Relaxed structures from a DFT study of Cr on Fe's site at the 1/2⟨111⟩ edge dislocation in Fe (Im-3m)

They can include metastable forms and reference structures, such as a clean host or a free molecule. Learned potentials proposed many of the starting structures, and made any amorphous part.

The defect in the dipole's cell (CrFe413, net moment 940.4 μB), relaxed in RPBE with the first 238 atoms held:
414
Lattice="28.8571 0 0 0.4601 24.302 -2.3368 0 0 7.0104" pbc="T T T"
Fe 0.606 15.337 -1.153
Fe 3.03 15.437 -1.166
Fe 10.342 15.411 -1.198
Fe 5.468 15.49 -1.177
Fe 7.91 15.481 -1.188
Fe 2.925 19.487 -1.174
Fe 5.448 19.534 -1.18
Fe 7.968 19.529 -1.183
Fe 2.821 23.474 -1.182
Fe 5.424 23.541 -1.181
Fe 8.023 23.536 -1.177
Fe 10.628 23.46 -1.176
Fe 2.915 5.142 -0.064
Fe 28.783 9.1 -0.054
Fe 2.311 9.251 -0.061
Fe 0.549 1.071 -0.01
Fe 11.109 1.099 -0.01
Fe 3.186 1.189 -0.013
Fe 5.828 1.248 -0.012
Fe 8.47 1.211 -0.008
Fe 16.495 4.833 -0.001
Fe 19.018 4.776 -0.006
Fe 21.538 4.771 -0.01
Fe 24.061 4.819 -0.016
Fe 13.961 4.927 0.011
Fe 26.592 4.905 -0.027
Fe 0.289 5.014 -0.045
Fe 11.392 5.044 0.03
Fe 5.758 5.228 -0.026
Fe 8.711 5.183 0.043
Fe 19.075 8.824 -0.002
Fe 21.517 8.815 -0.012
Fe 16.642 8.893 0.009
Fe 23.954 8.869 -0.023
Fe 14.227 9.005 0.023
Fe 26.378 8.969 -0.037
Fe 11.831 9.144 0.037
Fe 9.452 9.302 0.034
Fe 4.689 9.391 -0.038
Fe 7.072 9.419 0.002
Fe 28.705 13.234 0.001
Fe 11.911 13.28 -0.021
Fe 2.25 13.361 -0.005
Fe 4.665 13.447 -0.009
Fe 9.506 13.398 -0.017
Fe 7.088 13.461 -0.014
Fe 2.163 17.444 0.007
Fe 4.634 17.507 -0.006
Fe 7.11 17.518 -0.016
Fe 9.582 17.476 -0.026
Fe 2.012 21.458 -0.012
Fe 4.582 21.529 -0.014
Fe 7.143 21.545 -0.011
Fe 9.708 21.5 -0.01
Fe 3.989 7.301 1.024
Fe 23.175 6.814 1.149
Fe 25.643 6.891 1.134
Fe 28.095 6.998 1.107
Fe 1.65 7.131 1.064
Fe 27.935 11.119 1.145
Fe 1.472 11.263 1.141
Fe 3.871 11.389 1.146
Fe 8.722 15.464 1.146
Fe 25.834 2.881 1.157
Fe 12.964 2.98 1.162
Fe 28.434 2.996 1.153
Fe 2.218 3.128 1.152
Fe 10.323 3.118 1.163
Fe 4.911 3.227 1.159
Fe 7.631 3.224 1.157
Fe 18.226 6.809 1.169
Fe 20.7 6.785 1.16
Fe 15.76 6.883 1.184
Fe 13.311 6.99 1.209
Fe 6.277 7.383 1.156
Fe 13.477 11.117 1.171
Fe 11.085 11.263 1.173
Fe 6.279 11.443 1.156
Fe 8.687 11.389 1.167
Fe 1.412 15.374 1.179
Fe 3.842 15.461 1.167
Fe 6.282 15.494 1.156
Fe 3.766 19.508 1.161
Fe 6.288 19.538 1.156
Fe 8.808 19.515 1.152
Fe 1.079 23.402 1.155
Fe 3.69 23.502 1.155
Fe 6.29 23.548 1.157
Fe 8.89 23.518 1.16
Fe 10.902 7.126 1.251
Fe 8.564 7.299 1.29
Fe 27.654 0.986 2.328
Fe 1.427 1.114 2.326
Fe 11.988 1.054 2.325
Fe 4.066 1.218 2.324
Fe 6.708 1.246 2.328
Fe 9.35 1.18 2.329
Fe 17.337 4.809 2.334
Fe 19.858 4.768 2.329
Fe 22.378 4.782 2.325
Fe 24.903 4.844 2.318
Fe 14.808 4.893 2.343
Fe 27.439 4.939 2.305
Fe 1.152 5.053 2.284
Fe 3.833 5.187 2.271
Fe 6.786 5.226 2.34
Fe 19.888 8.814 2.332
Fe 22.33 8.826 2.321
Fe 17.452 8.864 2.342
Fe 24.764 8.898 2.31
Fe 27.182 9.01 2.294
Fe 0.723 9.148 2.278
Fe 3.103 9.303 2.28
Fe 5.483 9.419 2.311
Fe 0.647 13.279 2.336
Fe 3.054 13.396 2.331
Fe 7.895 13.448 2.322
Fe 10.309 13.363 2.319
Fe 5.472 13.461 2.327
Fe 2.986 17.47 2.34
Fe 5.46 17.516 2.328
Fe 7.935 17.51 2.319
Fe 10.404 17.451 2.306
Fe 2.87 21.486 2.324
Fe 5.436 21.541 2.324
Fe 7.997 21.536 2.327
Fe 10.565 21.472 2.327
Fe 12.255 5.003 2.36
Fe 9.629 5.136 2.378
Fe 15.03 8.964 2.354
Fe 12.627 9.095 2.37
Fe 10.243 9.249 2.376
Fe 7.866 9.39 2.351
Fe 28.905 7.039 3.431
Fe 2.44 7.182 3.382
Fe 4.756 7.35 3.377
Fe 13.833 2.939 3.498
Fe 26.697 2.917 3.492
Fe 0.451 3.039 3.488
Fe 11.209 3.071 3.5
Fe 3.111 3.171 3.49
Fe 5.817 3.244 3.495
Fe 8.532 3.199 3.496
Fe 19.05 6.795 3.502
Fe 21.525 6.789 3.493
Fe 23.999 6.835 3.481
Fe 16.581 6.854 3.515
Fe 26.463 6.924 3.462
Fe 14.125 6.951 3.536
Fe 26.337 11.027 3.485
Fe 14.275 11.069 3.506
Fe 11.882 11.214 3.51
Fe 28.733 11.167 3.479
Fe 2.27 11.309 3.478
Fe 4.673 11.418 3.485
Fe 7.082 11.437 3.497
Fe 9.487 11.352 3.507
Fe 2.22 15.408 3.512
Fe 9.533 15.44 3.479
Fe 4.654 15.479 3.5
Fe 7.096 15.491 3.49
Fe 2.083 19.462 3.503
Fe 4.607 19.524 3.496
Fe 7.127 19.537 3.492
Fe 9.649 19.496 3.487
Fe 1.951 23.44 3.492
Fe 4.557 23.525 3.493
Fe 7.157 23.547 3.496
Fe 9.758 23.492 3.498
Fe 11.698 7.077 3.571
Fe 9.333 7.237 3.621
Fe 7.034 7.377 3.561
Fe 28.29 4.976 4.635
Fe 2.024 5.096 4.615
Fe 4.773 5.219 4.62
Fe 25.572 8.932 4.641
Fe 27.984 9.053 4.625
Fe 1.518 9.198 4.612
Fe 3.895 9.351 4.624
Fe 28.53 1.028 4.664
Fe 10.23 1.141 4.664
Fe 2.307 1.154 4.661
Fe 4.947 1.239 4.66
Fe 7.589 1.234 4.666
Fe 18.177 4.79 4.668
Fe 20.698 4.767 4.664
Fe 23.219 4.798 4.66
Fe 15.652 4.861 4.676
Fe 25.747 4.873 4.651
Fe 13.11 4.964 4.69
Fe 10.52 5.088 4.71
Fe 7.771 5.216 4.704
Fe 18.263 8.841 4.675
Fe 20.703 8.811 4.664
Fe 23.143 8.844 4.654
Fe 15.835 8.926 4.686
Fe 13.426 9.048 4.701
Fe 11.036 9.196 4.713
Fe 6.278 9.429 4.661
Fe 8.66 9.35 4.698
Fe 1.448 13.322 4.671
Fe 11.11 13.323 4.654
Fe 3.859 13.425 4.666
Fe 8.701 13.426 4.658
Fe 6.28 13.466 4.662
Fe 1.342 17.415 4.688
Fe 3.81 17.491 4.672
Fe 6.285 17.52 4.662
Fe 8.759 17.496 4.652
Fe 1.152 21.425 4.664
Fe 3.726 21.51 4.661
Fe 6.29 21.546 4.662
Fe 8.852 21.521 4.665
Fe 3.219 7.24 5.703
Fe 12.089 3.024 5.836
Fe 27.563 2.955 5.827
Fe 1.332 3.083 5.825
Fe 4.009 3.205 5.829
Fe 6.725 3.243 5.831
Fe 9.43 3.163 5.835
Fe 17.403 6.829 5.847
Fe 19.875 6.787 5.836
Fe 22.351 6.799 5.826
Fe 24.822 6.861 5.813
Fe 27.28 6.96 5.791
Fe 0.853 7.084 5.754
Fe 5.519 7.377 5.761
Fe 27.137 11.072 5.82
Fe 0.674 11.216 5.814
Fe 12.679 11.165 5.846
Fe 10.287 11.309 5.845
Fe 3.07 11.352 5.816
Fe 5.476 11.437 5.826
Fe 7.885 11.418 5.837
Fe 14.941 6.915 5.864
Fe 12.502 7.032 5.894
Fe 10.112 7.178 5.942
Fe 7.797 7.349 5.946
Fe 19.908 14.886 -1.191
Fe 17.527 14.994 -1.219
Fe 15.15 15.158 -1.225
Fe 12.756 15.299 -1.212
Fe 18.266 19.116 -1.233
Fe 15.59 19.259 -1.222
Fe 0.396 19.401 -1.162
Fe 13.025 19.377 -1.202
Fe 10.49 19.472 -1.189
Fe 18.518 23.096 -1.178
Fe 21.162 23.052 -1.181
Fe 23.804 23.117 -1.177
Fe 15.88 23.203 -1.18
Fe 26.44 23.237 -1.18
Fe 13.248 23.34 -1.176
Fe 29.064 23.363 -1.181
Fe 22.293 14.916 -1.146
Fe 24.672 15.058 -1.127
Fe 27.058 15.207 -1.136
Fe 21.309 19.073 -1.126
Fe 24.093 19.167 -1.125
Fe 26.705 19.292 -1.143
Fe 19.182 16.951 -0.118
Fe 16.868 17.125 -0.125
Fe 14.479 17.271 -0.075
Fe 16.36 0.843 -0.014
Fe 18.965 0.77 -0.012
Fe 21.563 0.763 -0.011
Fe 24.166 0.834 -0.009
Fe 26.781 0.945 -0.009
Fe 13.741 0.964 -0.013
Fe 19.099 12.883 -0.014
Fe 21.509 12.867 -0.005
Fe 16.697 12.991 -0.023
Fe 23.915 12.954 0.005
Fe 14.304 13.137 -0.025
Fe 26.311 13.091 0.006
Fe 28.562 17.346 0.03
Fe 12.041 17.389 -0.044
Fe 17.563 21.135 -0.015
Fe 20.272 21.051 -0.01
Fe 22.987 21.099 -0.007
Fe 25.662 21.227 -0.004
Fe 14.899 21.279 -0.016
Fe 12.288 21.405 -0.013
Fe 28.283 21.352 -0.006
Fe 21.454 16.925 0.069
Fe 23.756 17.075 0.117
Fe 26.13 17.223 0.066
Fe 18.323 14.949 1.123
Fe 15.945 15.105 1.109
Fe 13.556 15.255 1.12
Fe 11.148 15.378 1.135
Fe 19.189 19.086 1.1
Fe 16.464 19.212 1.112
Fe 13.874 19.34 1.129
Fe 11.332 19.444 1.144
Fe 18.134 2.784 1.157
Fe 20.697 2.759 1.159
Fe 23.26 2.797 1.159
Fe 15.561 2.864 1.159
Fe 20.705 10.838 1.16
Fe 18.284 10.876 1.165
Fe 23.127 10.88 1.155
Fe 15.874 10.979 1.168
Fe 25.536 10.985 1.151
Fe 20.707 14.877 1.165
Fe 23.089 14.956 1.198
Fe 25.466 15.111 1.209
Fe 27.858 15.253 1.195
Fe 22.269 19.085 1.209
Fe 24.978 19.214 1.208
Fe 27.557 19.33 1.187
Fe 1.24 19.433 1.17
Fe 19.402 23.064 1.157
Fe 22.045 23.072 1.155
Fe 16.759 23.16 1.155
Fe 24.683 23.153 1.159
Fe 14.123 23.295 1.16
Fe 27.315 23.279 1.156
Fe 11.5 23.423 1.161
Fe 17.637 17.054 2.195
Fe 15.278 17.225 2.248
Fe 17.228 0.815 2.326
Fe 19.831 0.757 2.325
Fe 22.431 0.784 2.325
Fe 14.616 0.921 2.323
Fe 25.036 0.867 2.329
Fe 17.497 12.95 2.315
Fe 19.903 12.867 2.326
Fe 22.312 12.888 2.337
Fe 24.714 12.998 2.343
Fe 15.102 13.088 2.312
Fe 27.108 13.14 2.342
Fe 12.709 13.234 2.315
Fe 19.93 16.941 2.274
Fe 12.856 17.353 2.284
Fe 18.458 21.105 2.32
Fe 21.183 21.056 2.323
Fe 23.883 21.134 2.334
Fe 15.782 21.23 2.321
Fe 26.541 21.271 2.333
Fe 13.155 21.366 2.323
Fe 29.148 21.39 2.329
Fe 22.22 16.952 2.45
Fe 24.539 17.13 2.436
Fe 26.937 17.266 2.388
Fe 0.523 17.381 2.358
Fe 16.737 15.049 3.448
Fe 17.358 19.157 3.436
Fe 16.42 2.833 3.495
Fe 18.989 2.769 3.494
Fe 21.551 2.766 3.496
Fe 24.117 2.821 3.496
Fe 21.513 10.844 3.495
Fe 16.676 10.94 3.503
Fe 19.09 10.856 3.5
Fe 23.931 10.91 3.491
Fe 19.116 14.916 3.469
Fe 21.499 14.894 3.517
Fe 23.88 15.005 3.542
Fe 14.354 15.207 3.452
Fe 26.261 15.16 3.542
Fe 11.953 15.34 3.467
Fe 28.659 15.296 3.527
Cr 20.238 19.088 3.49
Fe 14.724 19.301 3.46
Fe 25.85 19.254 3.538
Fe 12.175 19.412 3.477
Fe 28.408 19.366 3.517
Fe 17.642 23.119 3.493
Fe 20.282 23.052 3.493
Fe 22.921 23.084 3.495
Fe 15.003 23.248 3.495
Fe 25.56 23.194 3.495
Fe 28.19 23.321 3.493
Fe 12.373 23.383 3.498
Fe 23.189 19.113 3.558
Fe 18.409 16.99 4.532
Fe 15.898 13.038 4.649
Fe 16.078 17.178 4.568
Fe 13.669 17.313 4.611
Fe 11.223 17.422 4.637
Fe 18.099 0.785 4.661
Fe 20.697 0.759 4.662
Fe 23.297 0.804 4.665
Fe 15.489 0.88 4.66
Fe 25.908 0.904 4.666
Fe 12.865 1.009 4.661
Fe 18.297 12.912 4.655
Fe 20.705 12.861 4.666
Fe 23.114 12.919 4.677
Fe 25.513 13.044 4.681
Fe 13.507 13.186 4.65
Fe 27.906 13.187 4.677
Fe 20.707 16.935 4.675
Fe 27.748 17.308 4.713
Fe 19.361 21.076 4.667
Fe 22.089 21.076 4.668
Fe 16.671 21.179 4.656
Fe 24.775 21.18 4.67
Fe 14.024 21.324 4.659
Fe 27.413 21.311 4.669
Fe 11.425 21.441 4.662
Fe 22.991 17.005 4.801
Fe 25.335 17.177 4.754
Fe 17.278 2.805 5.83
Fe 19.843 2.761 5.832
Fe 22.405 2.777 5.834
Fe 24.974 2.849 5.832
Fe 14.699 2.899 5.834
Fe 19.897 10.842 5.835
Fe 17.479 10.905 5.839
Fe 22.32 10.858 5.83
Fe 24.735 10.945 5.826
Fe 15.074 11.023 5.843

The defect in the dipole's cell (CrFe413, net moment 941.8 μB), relaxed in RPBE with the first 233 atoms held:
414
Lattice="28.8571 0 0 0.4601 24.302 -2.3368 0 0 7.0104" pbc="T T T"
Fe 3.03 15.437 -1.166
Fe 10.342 15.411 -1.198
Fe 5.468 15.49 -1.177
Fe 7.91 15.481 -1.188
Fe 2.925 19.487 -1.174
Fe 5.448 19.534 -1.18
Fe 7.968 19.529 -1.183
Fe 10.491 19.472 -1.189
Fe 29.063 23.362 -1.181
Fe 2.821 23.474 -1.182
Fe 5.424 23.541 -1.181
Fe 8.023 23.536 -1.177
Fe 10.628 23.46 -1.176
Fe 2.915 5.142 -0.064
Fe 28.783 9.1 -0.054
Fe 2.311 9.251 -0.061
Fe 26.78 0.944 -0.008
Fe 13.74 0.964 -0.013
Fe 0.549 1.071 -0.01
Fe 11.109 1.099 -0.01
Fe 3.186 1.189 -0.013
Fe 5.828 1.248 -0.012
Fe 8.47 1.211 -0.008
Fe 16.495 4.833 -0.001
Fe 19.018 4.776 -0.006
Fe 21.538 4.771 -0.01
Fe 24.061 4.819 -0.016
Fe 13.961 4.927 0.011
Fe 26.592 4.905 -0.027
Fe 0.289 5.014 -0.045
Fe 11.392 5.044 0.03
Fe 5.758 5.228 -0.026
Fe 8.711 5.183 0.043
Fe 14.227 9.005 0.023
Fe 11.831 9.144 0.037
Fe 9.452 9.302 0.034
Fe 4.689 9.391 -0.038
Fe 7.072 9.419 0.002
Fe 2.25 13.361 -0.005
Fe 4.665 13.447 -0.009
Fe 9.506 13.398 -0.017
Fe 7.088 13.461 -0.014
Fe 2.163 17.444 0.007
Fe 4.634 17.507 -0.006
Fe 7.11 17.518 -0.016
Fe 9.582 17.476 -0.026
Fe 2.012 21.458 -0.012
Fe 4.582 21.529 -0.014
Fe 7.143 21.545 -0.011
Fe 9.708 21.5 -0.01
Fe 3.989 7.301 1.024
Fe 23.175 6.814 1.149
Fe 25.643 6.891 1.134
Fe 28.095 6.998 1.107
Fe 1.65 7.131 1.064
Fe 1.472 11.263 1.141
Fe 3.871 11.389 1.146
Fe 8.722 15.464 1.146
Fe 18.134 2.784 1.157
Fe 20.696 2.759 1.159
Fe 23.259 2.795 1.161
Fe 15.561 2.864 1.159
Fe 25.834 2.881 1.157
Fe 12.964 2.98 1.162
Fe 28.434 2.996 1.153
Fe 2.218 3.128 1.152
Fe 10.323 3.118 1.163
Fe 4.911 3.227 1.159
Fe 7.631 3.224 1.157
Fe 18.226 6.809 1.169
Fe 20.7 6.785 1.16
Fe 15.76 6.883 1.184
Fe 13.311 6.99 1.209
Fe 6.277 7.383 1.156
Fe 11.085 11.263 1.173
Fe 6.279 11.443 1.156
Fe 8.687 11.389 1.167
Fe 3.842 15.461 1.167
Fe 6.282 15.494 1.156
Fe 3.766 19.508 1.161
Fe 6.288 19.538 1.156
Fe 8.808 19.515 1.152
Fe 1.079 23.402 1.155
Fe 11.499 23.423 1.161
Fe 3.69 23.502 1.155
Fe 6.29 23.548 1.157
Fe 8.89 23.518 1.16
Fe 10.902 7.126 1.251
Fe 8.564 7.299 1.29
Fe 14.614 0.921 2.323
Fe 27.654 0.986 2.328
Fe 1.427 1.114 2.326
Fe 11.988 1.054 2.325
Fe 4.066 1.218 2.324
Fe 6.708 1.246 2.328
Fe 9.35 1.18 2.329
Fe 17.337 4.809 2.334
Fe 19.858 4.768 2.329
Fe 22.378 4.782 2.325
Fe 24.903 4.844 2.318
Fe 14.808 4.893 2.343
Fe 27.439 4.939 2.305
Fe 1.152 5.053 2.284
Fe 3.833 5.187 2.271
Fe 6.786 5.226 2.34
Fe 27.182 9.01 2.294
Fe 0.723 9.148 2.278
Fe 3.103 9.303 2.28
Fe 5.483 9.419 2.311
Fe 3.054 13.396 2.331
Fe 7.895 13.448 2.322
Fe 10.309 13.363 2.319
Fe 5.472 13.461 2.327
Fe 2.986 17.47 2.34
Fe 5.46 17.516 2.328
Fe 7.935 17.51 2.319
Fe 10.404 17.451 2.306
Fe 2.87 21.486 2.324
Fe 5.436 21.541 2.324
Fe 7.997 21.536 2.327
Fe 10.565 21.472 2.327
Fe 12.255 5.003 2.36
Fe 9.629 5.136 2.378
Fe 12.627 9.095 2.37
Fe 10.243 9.249 2.376
Fe 7.866 9.39 2.351
Fe 28.905 7.039 3.431
Fe 2.44 7.182 3.382
Fe 4.756 7.35 3.377
Fe 16.42 2.832 3.494
Fe 18.988 2.769 3.494
Fe 21.55 2.764 3.497
Fe 24.116 2.819 3.496
Fe 13.833 2.939 3.498
Fe 26.697 2.917 3.492
Fe 0.451 3.039 3.488
Fe 11.209 3.071 3.5
Fe 3.111 3.171 3.49
Fe 5.817 3.244 3.495
Fe 8.532 3.199 3.496
Fe 19.05 6.795 3.502
Fe 21.525 6.789 3.493
Fe 23.999 6.835 3.481
Fe 16.581 6.854 3.515
Fe 26.463 6.924 3.462
Fe 14.125 6.951 3.536
Fe 11.882 11.214 3.51
Fe 2.27 11.309 3.478
Fe 4.673 11.418 3.485
Fe 7.082 11.437 3.497
Fe 9.487 11.352 3.507
Fe 2.22 15.408 3.512
Fe 9.533 15.44 3.479
Fe 4.654 15.479 3.5
Fe 7.096 15.491 3.49
Fe 2.083 19.462 3.503
Fe 4.607 19.524 3.496
Fe 7.127 19.537 3.492
Fe 9.649 19.496 3.487
Fe 1.951 23.44 3.492
Fe 12.372 23.383 3.498
Fe 4.557 23.525 3.493
Fe 7.157 23.547 3.496
Fe 9.758 23.492 3.498
Fe 11.698 7.077 3.571
Fe 9.333 7.237 3.621
Fe 7.034 7.377 3.561
Fe 28.29 4.976 4.635
Fe 2.024 5.096 4.615
Fe 4.773 5.219 4.62
Fe 27.984 9.053 4.625
Fe 1.518 9.198 4.612
Fe 3.895 9.351 4.624
Fe 25.907 0.903 4.666
Fe 12.864 1.009 4.661
Fe 28.53 1.028 4.664
Fe 10.23 1.141 4.664
Fe 2.307 1.154 4.661
Fe 4.947 1.239 4.66
Fe 7.589 1.234 4.666
Fe 18.177 4.79 4.668
Fe 20.698 4.767 4.664
Fe 23.219 4.798 4.66
Fe 15.652 4.861 4.676
Fe 25.747 4.873 4.651
Fe 13.11 4.964 4.69
Fe 10.52 5.088 4.71
Fe 7.771 5.216 4.704
Fe 13.426 9.048 4.701
Fe 11.036 9.196 4.713
Fe 6.278 9.429 4.661
Fe 8.66 9.35 4.698
Fe 1.448 13.322 4.671
Fe 11.11 13.323 4.654
Fe 3.859 13.425 4.666
Fe 8.701 13.426 4.658
Fe 6.28 13.466 4.662
Fe 3.81 17.491 4.672
Fe 6.285 17.52 4.662
Fe 8.759 17.496 4.652
Fe 1.152 21.425 4.664
Fe 11.425 21.441 4.663
Fe 3.726 21.51 4.661
Fe 6.29 21.546 4.662
Fe 8.852 21.521 4.665
Fe 3.219 7.24 5.703
Fe 17.278 2.805 5.83
Fe 19.842 2.76 5.832
Fe 22.404 2.776 5.834
Fe 24.974 2.848 5.832
Fe 14.699 2.899 5.833
Fe 12.089 3.024 5.836
Fe 27.563 2.955 5.827
Fe 1.332 3.083 5.825
Fe 4.009 3.205 5.829
Fe 6.725 3.243 5.831
Fe 9.43 3.163 5.835
Fe 17.403 6.829 5.847
Fe 19.875 6.787 5.836
Fe 22.351 6.799 5.826
Fe 24.822 6.861 5.813
Fe 27.28 6.96 5.791
Fe 0.853 7.084 5.754
Fe 5.519 7.377 5.761
Fe 0.674 11.216 5.814
Fe 10.287 11.309 5.845
Fe 3.07 11.352 5.816
Fe 5.476 11.437 5.826
Fe 7.885 11.418 5.837
Fe 14.941 6.915 5.864
Fe 12.502 7.032 5.894
Fe 10.112 7.178 5.942
Fe 7.797 7.349 5.946
Fe 19.914 14.89 -1.195
Fe 17.535 15.01 -1.227
Fe 15.153 15.163 -1.227
Fe 0.608 15.337 -1.153
Fe 12.757 15.3 -1.212
Fe 18.269 19.121 -1.23
Fe 21.256 19.075 -1.166
Fe 15.588 19.264 -1.217
Fe 0.395 19.401 -1.163
Fe 13.023 19.378 -1.201
Fe 18.517 23.091 -1.181
Fe 21.158 23.054 -1.177
Fe 23.8 23.116 -1.177
Fe 15.877 23.206 -1.178
Fe 26.437 23.236 -1.181
Fe 13.246 23.34 -1.176
Fe 22.302 14.908 -1.145
Fe 24.672 15.059 -1.127
Fe 27.059 15.209 -1.136
Fe 24.078 19.169 -1.129
Fe 26.699 19.294 -1.146
Fe 19.179 16.951 -0.118
Fe 16.871 17.13 -0.121
Fe 14.48 17.274 -0.074
Fe 16.359 0.844 -0.014
Fe 18.964 0.767 -0.012
Fe 21.562 0.763 -0.009
Fe 24.165 0.832 -0.008
Fe 19.075 8.823 -0.001
Fe 21.517 8.814 -0.013
Fe 16.642 8.892 0.01
Fe 23.956 8.867 -0.025
Fe 26.379 8.969 -0.038
Fe 19.096 12.88 -0.012
Fe 21.508 12.869 -0.009
Fe 16.695 12.995 -0.024
Fe 23.916 12.955 0.004
Fe 14.304 13.14 -0.025
Fe 26.311 13.092 0.006
Fe 28.705 13.234 0.001
Fe 11.91 13.281 -0.021
Fe 28.563 17.347 0.03
Fe 12.041 17.389 -0.043
Fe 20.265 21.049 -0.012
Fe 17.555 21.141 -0.013
Fe 22.982 21.101 -0.009
Fe 25.657 21.226 -0.006
Fe 14.895 21.282 -0.014
Fe 12.287 21.405 -0.012
Fe 28.281 21.351 -0.007
Fe 21.462 16.924 0.074
Fe 23.764 17.071 0.112
Fe 26.134 17.224 0.066
Fe 25.538 10.984 1.15
Fe 27.936 11.12 1.144
Fe 18.326 14.956 1.119
Fe 15.949 15.111 1.107
Fe 13.558 15.256 1.12
Fe 11.149 15.378 1.135
Fe 19.205 19.087 1.124
Fe 16.462 19.219 1.113
Fe 13.873 19.342 1.131
Fe 11.333 19.444 1.145
Fe 20.705 10.838 1.16
Fe 18.281 10.873 1.167
Fe 23.128 10.875 1.151
Fe 15.873 10.981 1.168
Fe 13.476 11.117 1.172
Fe 20.707 14.873 1.16
Fe 23.088 14.958 1.199
Fe 25.466 15.111 1.21
Fe 27.859 15.253 1.195
Fe 1.413 15.374 1.179
Fe 22.227 19.086 1.195
Fe 24.967 19.213 1.204
Fe 27.555 19.332 1.185
Fe 1.24 19.433 1.169
Fe 19.399 23.067 1.155
Fe 22.038 23.063 1.161
Fe 16.757 23.163 1.157
Fe 24.679 23.153 1.159
Fe 14.121 23.296 1.16
Fe 27.314 23.279 1.156
Fe 19.952 16.924 2.247
Fe 17.652 17.071 2.205
Fe 15.284 17.229 2.25
Fe 17.228 0.812 2.323
Fe 19.83 0.757 2.326
Fe 22.428 0.779 2.329
Fe 25.035 0.866 2.329
Fe 19.888 8.812 2.332
Fe 22.331 8.825 2.32
Fe 17.451 8.863 2.343
Fe 24.765 8.897 2.309
Fe 19.904 12.868 2.328
Fe 22.316 12.882 2.331
Fe 17.496 12.953 2.314
Fe 24.718 12.997 2.343
Fe 15.102 13.091 2.311
Fe 27.11 13.14 2.342
Fe 12.71 13.235 2.314
Fe 0.648 13.279 2.336
Fe 12.859 17.354 2.285
Fe 21.167 21.048 2.328
Fe 18.45 21.105 2.325
Fe 23.877 21.135 2.329
Fe 15.776 21.236 2.322
Fe 26.537 21.27 2.331
Fe 13.152 21.367 2.323
Fe 29.147 21.39 2.329
Fe 15.029 8.963 2.355
Fe 22.236 16.953 2.437
Fe 24.546 17.129 2.437
Fe 26.939 17.268 2.389
Fe 0.524 17.382 2.358
Fe 16.742 15.059 3.445
Fe 17.351 19.172 3.447
Fe 21.513 10.842 3.494
Fe 16.675 10.942 3.504
Fe 19.089 10.857 3.501
Fe 23.932 10.91 3.49
Fe 26.338 11.027 3.486
Fe 14.274 11.07 3.507
Fe 28.733 11.167 3.479
Fe 19.112 14.907 3.464
Fe 21.5 14.891 3.514
Fe 23.879 15.011 3.545
Fe 14.357 15.211 3.452
Fe 26.262 15.161 3.543
Fe 11.953 15.341 3.467
Fe 28.66 15.296 3.527
Fe 20.177 19.075 3.486
Fe 23.161 19.119 3.547
Fe 14.729 19.303 3.462
Fe 25.839 19.256 3.534
Fe 12.177 19.412 3.478
Fe 28.405 19.367 3.516
Fe 17.637 23.124 3.493
Fe 20.278 23.055 3.493
Fe 22.92 23.085 3.497
Fe 25.559 23.193 3.494
Fe 14.999 23.251 3.497
Fe 28.19 23.321 3.493
Fe 18.447 17.015 4.529
Fe 25.573 8.931 4.641
Fe 15.9 13.044 4.648
Fe 13.508 13.188 4.65
Fe 16.088 17.184 4.571
Fe 13.67 17.315 4.612
Fe 11.224 17.422 4.637
Fe 18.097 0.785 4.66
Fe 20.696 0.755 4.664
Fe 23.296 0.803 4.666
Fe 15.487 0.881 4.66
Fe 18.262 8.84 4.676
Fe 20.703 8.81 4.665
Fe 23.144 8.844 4.653
Fe 15.835 8.926 4.687
Fe 18.299 12.919 4.655
Fe 20.706 12.864 4.665
Fe 23.113 12.921 4.675
Fe 25.513 13.046 4.68
Fe 27.907 13.188 4.677
Cr 20.707 16.893 4.666
Fe 27.751 17.309 4.714
Fe 1.342 17.415 4.687
Fe 19.359 21.071 4.661
Fe 22.073 21.068 4.665
Fe 16.663 21.187 4.66
Fe 24.77 21.179 4.667
Fe 14.022 21.325 4.659
Fe 27.411 21.311 4.668
Fe 22.968 17.017 4.8
Fe 25.329 17.181 4.755
Fe 19.897 10.841 5.835
Fe 17.478 10.907 5.839
Fe 22.32 10.859 5.828
Fe 24.736 10.945 5.825
Fe 15.073 11.024 5.842
Fe 27.137 11.073 5.82
Fe 12.679 11.166 5.846
